Relaxed crystal structures

Cs2TlBr5 (Pnma), relaxed in r2SCAN+rVV10:
{"group": "Pnma", "cell": {"a": 13.193, "b": 7.773, "c": 23.323}, "sites": [["Cs", "4c", 0.0346, 0.25, 0.2303], ["Cs", "4c", 0.2273, 0.25, 0.6877], ["Cs", "4c", 0.3799, 0.25, 0.4662], ["Cs", "4c", 0.3833, 0.25, 0.9015], ["Tl", "4c", 0.0565, 0.25, 0.8608], ["Tl", "4c", 0.3966, 0.25, 0.0889], ["Br", "4c", 0.0898, 0.25, 0.3848], ["Br", "4c", 0.1398, 0.25, 0.969], ["Br", "4c", 0.3047, 0.25, 0.1871], ["Br", "4c", 0.472, 0.25, 0.7555], ["Br", "8d", 0.0823, 0.5066, 0.1068], ["Br", "8d", 0.1348, 0.0347, 0.5356], ["Br", "8d", 0.1893, -0.0009, 0.8252]]}

Cs6Br7 (P2/m), relaxed in r2SCAN+rVV10:
{"group": "P2/m", "cell": {"a": 5.981, "b": 4.292, "c": 40.21, "beta": 91.63}, "sites": [["Br", "2m", 0.8864, 0, 0.0248], ["Br", "2m", 0.6603, 0, 0.0898], ["Br", "2m", 0.1852, 0, 0.1619], ["Br", "2m", 0.6998, 0, 0.2379], ["Br", "2m", 0.2141, 0, 0.3125], ["Br", "2m", 0.7285, 0, 0.3876], ["Br", "2m", 0.2428, 0, 0.4625], ["Cs", "2n", 0.1698, 0.5, 0.0854], ["Cs", "2n", 0.6857, 0.5, 0.1633], ["Cs", "2n", 0.1998, 0.5, 0.2373], ["Cs", "2n", 0.7142, 0.5, 0.3127], ["Cs", "2n", 0.2285, 0.5, 0.3875], ["Cs", "2n", 0.7428, 0.5, 0.4625]]}

Cs12Br13 (C2/m), relaxed in r2SCAN+rVV10:
{"group": "C2/m", "cell": {"a": 11.938, "b": 8.574, "c": 40.216, "beta": 91.55}, "sites": [["Br", "4i", 0.9435, 0, 0.0251], ["Br", "4i", 0.8303, 0, 0.0895], ["Br", "4i", 0.3383, 0, 0.0881], ["Br", "4i", 0.0917, 0, 0.1616], ["Br", "4i", 0.5966, 0, 0.1618], ["Br", "4i", 0.351, 0, 0.2376], ["Br", "4i", 0.8511, 0, 0.2375], ["Br", "4i", 0.108, 0, 0.3123], ["Br", "4i", 0.6077, 0, 0.3123], ["Br", "4i", 0.3647, 0, 0.3875], ["Br", "4i", 0.8647, 0, 0.3875], ["Br", "4i", 0.1216, 0, 0.4625], ["Br", "4i", 0.6216, 0, 0.4625], ["Cs", "8j", 0.0868, 0.2482, 0.0864], ["Cs", "8j", 0.3443, 0.2458, 0.1627], ["Cs", "8j", 0.101, 0.25, 0.2372], ["Cs", "8j", 0.3579, 0.2503, 0.3125], ["Cs", "8j", 0.1147, 0.25, 0.3874], ["Cs", "8j", 0.3716, 0.25, 0.4625]]}

Cs18Br19 (P2/m), relaxed in r2SCAN+rVV10:
{"group": "P2/m", "cell": {"a": 5.964, "b": 12.863, "c": 40.035, "beta": 91.8}, "sites": [["Br", "2m", 0.8809, 0, 0.0246], ["Br", "2m", 0.6466, 0, 0.0881], ["Br", "4o", 0.6631, 0.3335, 0.0854], ["Br", "2m", 0.1777, 0, 0.1596], ["Br", "4o", 0.1785, 0.3342, 0.1605], ["Br", "2m", 0.6943, 0, 0.236], ["Br", "4o", 0.6944, 0.3335, 0.2363], ["Br", "2m", 0.2102, 0, 0.3114], ["Br", "4o", 0.2102, 0.3332, 0.3115], ["Br", "2m", 0.7261, 0, 0.3869], ["Br", "4o", 0.7262, 0.3333, 0.3869], ["Br", "2m", 0.242, 0, 0.4623], ["Br", "4o", 0.242, 0.3333, 0.4623], ["Cs", "4o", 0.1618, 0.1705, 0.0846], ["Cs", "2n", 0.164, 0.5, 0.0856], ["Cs", "4o", 0.6786, 0.1692, 0.161], ["Cs", "2n", 0.6787, 0.5, 0.1603], ["Cs", "4o", 0.1943, 0.1665, 0.2359], ["Cs", "2n", 0.1944, 0.5, 0.2361], ["Cs", "4o", 0.7102, 0.1666, 0.3115], ["Cs", "2n", 0.7103, 0.5, 0.3116], ["Cs", "4o", 0.2261, 0.1666, 0.3869], ["Cs", "2n", 0.2261, 0.5, 0.3869], ["Cs", "4o", 0.7421, 0.1667, 0.4623], ["Cs", "2n", 0.7421, 0.5, 0.4623]]}

Cs12Br13 (P2/m), relaxed in r2SCAN+rVV10:
{"group": "P2/m", "cell": {"a": 5.968, "b": 8.576, "c": 40.09, "beta": 91.89}, "sites": [["Br", "2m", 0.8807, 0, 0.0245], ["Br", "2m", 0.6443, 0, 0.088], ["Br", "2n", 0.6582, 0.5, 0.0866], ["Br", "2m", 0.1745, 0, 0.1599], ["Br", "2n", 0.1747, 0.5, 0.1614], ["Br", "2m", 0.6915, 0, 0.2365], ["Br", "2n", 0.6916, 0.5, 0.2368], ["Br", "2m", 0.2082, 0, 0.3117], ["Br", "2n", 0.2082, 0.5, 0.3117], ["Br", "2m", 0.7249, 0, 0.3871], ["Br", "2n", 0.7249, 0.5, 0.3871], ["Br", "2m", 0.2416, 0, 0.4623], ["Br", "2n", 0.2416, 0.5, 0.4623], ["Cs", "4o", 0.1576, 0.2555, 0.0851], ["Cs", "4o", 0.6749, 0.2526, 0.1615], ["Cs", "4o", 0.1915, 0.2495, 0.2363], ["Cs", "4o", 0.7082, 0.2499, 0.3118], ["Cs", "4o", 0.2249, 0.25, 0.387], ["Cs", "4o", 0.7416, 0.25, 0.4624]]}

Cs18Br19 (P2/m), relaxed in r2SCAN:
{"group": "P2/m", "cell": {"a": 6.036, "b": 13.053, "c": 40.905, "beta": 91.31}, "sites": [["Br", "2m", 0.8967, 0, 0.0257], ["Br", "2m", 0.6752, 0, 0.0897], ["Br", "4o", 0.6857, 0.3335, 0.0884], ["Br", "2m", 0.1976, 0, 0.161], ["Br", "4o", 0.1973, 0.3338, 0.1624], ["Br", "2m", 0.7092, 0, 0.2373], ["Br", "4o", 0.7091, 0.3333, 0.2376], ["Br", "2m", 0.2208, 0, 0.3123], ["Br", "4o", 0.2208, 0.3332, 0.3124], ["Br", "2m", 0.7325, 0, 0.3874], ["Br", "4o", 0.7325, 0.3333, 0.3875], ["Br", "2m", 0.2442, 0, 0.4625], ["Br", "4o", 0.2442, 0.3333, 0.4625], ["Cs", "4o", 0.1841, 0.1695, 0.0865], ["Cs", "2n", 0.1865, 0.5, 0.0887], ["Cs", "4o", 0.6975, 0.169, 0.1626], ["Cs", "2n", 0.6974, 0.5, 0.1623], ["Cs", "4o", 0.2092, 0.1664, 0.2372], ["Cs", "2n", 0.2091, 0.5, 0.2375], ["Cs", "4o", 0.7208, 0.1666, 0.3124], ["Cs", "2n", 0.7208, 0.5, 0.3125], ["Cs", "4o", 0.2325, 0.1667, 0.3874], ["Cs", "2n", 0.2325, 0.5, 0.3874], ["Cs", "4o", 0.7442, 0.1667, 0.4625], ["Cs", "2n", 0.7442, 0.5, 0.4625]]}

Cs36TlBr39 (Pmm2), relaxed in r2SCAN+rVV10:
{"group": "Pmm2", "cell": {"a": 30.352, "b": 8.592, "c": 11.884}, "sites": [["Tl", "1a", 0, 0, -0.0047], ["Br", "1a", 0, 0, 0.219], ["Br", "2g", 0, 0.2694, 0.8965], ["Br", "2e", 0.0947, 0, -0.0021], ["Br", "2e", 0.1037, 0, 0.5004], ["Br", "2f", 0.1074, 0.5, 0.0034], ["Br", "2f", 0.103, 0.5, 0.4981], ["Cs", "4i", 0.1005, 0.2525, 0.2548], ["Cs", "4i", 0.103, 0.2558, 0.7431], ["Br", "2e", 0.1991, 0, 0.2452], ["Br", "2e", 0.2001, 0, 0.7546], ["Br", "2f", 0.2021, 0.5, 0.2519], ["Br", "2f", 0.2025, 0.5, 0.7483], ["Cs", "4i", 0.2021, 0.2534, 0.0005], ["Cs", "4i", 0.2014, 0.249, 0.4992], ["Br", "2e", 0.3013, 0, 0.0002], ["Br", "2e", 0.3007, 0, 0.4997], ["Br", "2f", 0.3013, 0.5, 0], ["Br", "2f", 0.3015, 0.5, 0.5], ["Cs", "4i", 0.3008, 0.2498, 0.2502], ["Cs", "4i", 0.301, 0.2496, 0.7497], ["Br", "2e", 0.4004, 0, 0.2502], ["Br", "2e", 0.4005, 0, 0.7498], ["Br", "2f", 0.4004, 0.5, 0.2498], ["Br", "2f", 0.4005, 0.5, 0.7501], ["Cs", "4i", 0.4006, 0.2499, 0], ["Cs", "4i", 0.4005, 0.2501, 0.4999], ["Br", "1c", 0.5, 0, 0], ["Br", "1c", 0.5, 0, 0.5], ["Br", "1d", 0.5, 0.5, 0], ["Br", "1d", 0.5, 0.5, 0.4999], ["Cs", "2h", 0.5, 0.25, 0.25], ["Cs", "2h", 0.5, 0.2501, 0.7499]]}

Cs18Br19 (P2/m), relaxed in r2SCAN+rVV10:
{"group": "P2/m", "cell": {"a": 17.906, "b": 4.288, "c": 39.977, "beta": 91.65}, "sites": [["Br", "2m", 0.9607, 0, 0.0246], ["Br", "2m", 0.8818, 0, 0.0882], ["Br", "2m", 0.2274, 0, 0.0848], ["Br", "2m", 0.5555, 0, 0.0845], ["Br", "2m", 0.0612, 0, 0.1594], ["Br", "2m", 0.3953, 0, 0.1602], ["Br", "2m", 0.7277, 0, 0.1599], ["Br", "2m", 0.233, 0, 0.2357], ["Br", "2m", 0.5663, 0, 0.2358], ["Br", "2m", 0.8997, 0, 0.2363], ["Br", "2m", 0.0713, 0, 0.3112], ["Br", "2m", 0.4045, 0, 0.3112], ["Br", "2m", 0.7378, 0, 0.3113], ["Br", "2m", 0.2427, 0, 0.3867], ["Br", "2m", 0.576, 0, 0.3868], ["Br", "2m", 0.9094, 0, 0.3868], ["Br", "2m", 0.0809, 0, 0.4622], ["Br", "2m", 0.4142, 0, 0.4622], ["Br", "2m", 0.7476, 0, 0.4623], ["Cs", "2n", 0.0629, 0.5, 0.0832], ["Cs", "2n", 0.3905, 0.5, 0.0852], ["Cs", "2n", 0.7179, 0.5, 0.085], ["Cs", "2n", 0.2281, 0.5, 0.1596], ["Cs", "2n", 0.5608, 0.5, 0.1602], ["Cs", "2n", 0.8957, 0.5, 0.1616], ["Cs", "2n", 0.067, 0.5, 0.2355], ["Cs", "2n", 0.3994, 0.5, 0.2357], ["Cs", "2n", 0.7327, 0.5, 0.2358], ["Cs", "2n", 0.2379, 0.5, 0.3112], ["Cs", "2n", 0.5711, 0.5, 0.3113], ["Cs", "2n", 0.9047, 0.5, 0.3115], ["Cs", "2n", 0.0761, 0.5, 0.3867], ["Cs", "2n", 0.4094, 0.5, 0.3868], ["Cs", "2n", 0.7427, 0.5, 0.3868], ["Cs", "2n", 0.2476, 0.5, 0.4622], ["Cs", "2n", 0.5809, 0.5, 0.4623], ["Cs", "2n", 0.9143, 0.5, 0.4623]]}

Cs18Br19 (P2/m), relaxed in r2SCAN+rVV10:
{"group": "P2/m", "cell": {"a": 6.012, "b": 4.271, "c": 112.481, "beta": 90.59}, "sites": [["Br", "2m", 0.8831, 0, 0.0088], ["Br", "2m", 0.6485, 0, 0.032], ["Br", "2m", 0.1648, 0, 0.0578], ["Br", "2m", 0.67, 0, 0.0849], ["Br", "2m", 0.1751, 0, 0.1116], ["Br", "2m", 0.6802, 0, 0.1384], ["Br", "2m", 0.1852, 0, 0.1652], ["Br", "2m", 0.6904, 0, 0.192], ["Br", "2m", 0.1955, 0, 0.2188], ["Br", "2m", 0.7006, 0, 0.2455], ["Br", "2m", 0.2058, 0, 0.2723], ["Br", "2m", 0.7109, 0, 0.2991], ["Br", "2m", 0.2161, 0, 0.3259], ["Br", "2m", 0.7213, 0, 0.3527], ["Br", "2m", 0.2265, 0, 0.3795], ["Br", "2m", 0.7317, 0, 0.4063], ["Br", "2m", 0.2369, 0, 0.433], ["Br", "2m", 0.7422, 0, 0.4598], ["Br", "2m", 0.2474, 0, 0.4866], ["Cs", "2n", 0.1592, 0.5, 0.0305], ["Cs", "2n", 0.6652, 0.5, 0.0583], ["Cs", "2n", 0.17, 0.5, 0.0847], ["Cs", "2n", 0.6751, 0.5, 0.1116], ["Cs", "2n", 0.1802, 0.5, 0.1384], ["Cs", "2n", 0.6852, 0.5, 0.1652], ["Cs", "2n", 0.1904, 0.5, 0.192], ["Cs", "2n", 0.6955, 0.5, 0.2188], ["Cs", "2n", 0.2006, 0.5, 0.2455], ["Cs", "2n", 0.7058, 0.5, 0.2723], ["Cs", "2n", 0.2109, 0.5, 0.2991], ["Cs", "2n", 0.7161, 0.5, 0.3259], ["Cs", "2n", 0.2213, 0.5, 0.3527], ["Cs", "2n", 0.7265, 0.5, 0.3795], ["Cs", "2n", 0.2317, 0.5, 0.4063], ["Cs", "2n", 0.7369, 0.5, 0.433], ["Cs", "2n", 0.2422, 0.5, 0.4598], ["Cs", "2n", 0.7474, 0.5, 0.4866]]}

Cs18Br19 (P-1), relaxed in r2SCAN+rVV10:
{"group": "P-1", "cell": {"a": 13.537, "b": 14.173, "c": 15.851, "alpha": 71.75, "beta": 85.66, "gamma": 90.33}, "sites": [["Br", "1a", 0, 0, 0], ["Br", "2i", 0.0572, 0.0477, 0.135], ["Br", "1c", 0, 0.5, 0], ["Br", "2i", 0.2999, 0.5791, 0.0277], ["Br", "2i", 0.5943, 0.6601, 0.0553], ["Br", "2i", 0.8851, 0.7259, 0.0867], ["Br", "2i", 0.2006, 0.812, 0.1153], ["Br", "2i", 0.4845, 0.9045, 0.1363], ["Br", "2i", 0.77, 0.9851, 0.1732], ["Br", "2i", 0.3636, 0.1442, 0.2146], ["Br", "2i", 0.6711, 0.2276, 0.244], ["Br", "2i", 0.9755, 0.2975, 0.2687], ["Br", "2i", 0.2693, 0.3888, 0.2981], ["Br", "2i", 0.5679, 0.4691, 0.3262], ["Br", "2i", 0.8648, 0.5479, 0.3531], ["Br", "2i", 0.1606, 0.6325, 0.3798], ["Br", "2i", 0.4582, 0.7153, 0.4073], ["Br", "2i", 0.7557, 0.7951, 0.4328], ["Br", "2i", 0.0536, 0.8849, 0.4486], ["Br", "2i", 0.3499, 0.9596, 0.4869], ["Cs", "2i", 0.2925, 0.077, 0.0147], ["Cs", "2i", 0.5879, 0.1622, 0.0541], ["Cs", "2i", 0.8855, 0.2396, 0.0692], ["Cs", "2i", 0.1895, 0.3281, 0.1026], ["Cs", "2i", 0.4853, 0.4038, 0.1352], ["Cs", "2i", 0.7833, 0.4782, 0.1642], ["Cs", "2i", 0.0812, 0.562, 0.191], ["Cs", "2i", 0.3812, 0.6436, 0.2181], ["Cs", "2i", 0.6732, 0.726, 0.2448], ["Cs", "2i", 0.9676, 0.8045, 0.259], ["Cs", "2i", 0.2711, 0.8855, 0.2961], ["Cs", "2i", 0.5608, 0.9718, 0.3255], ["Cs", "2i", 0.8581, 0.0516, 0.3512], ["Cs", "2i", 0.1628, 0.1358, 0.3843], ["Cs", "2i", 0.4586, 0.2156, 0.4046], ["Cs", "2i", 0.7581, 0.2949, 0.433], ["Cs", "2i", 0.0534, 0.376, 0.4621], ["Cs", "2i", 0.351, 0.4601, 0.4863]]}
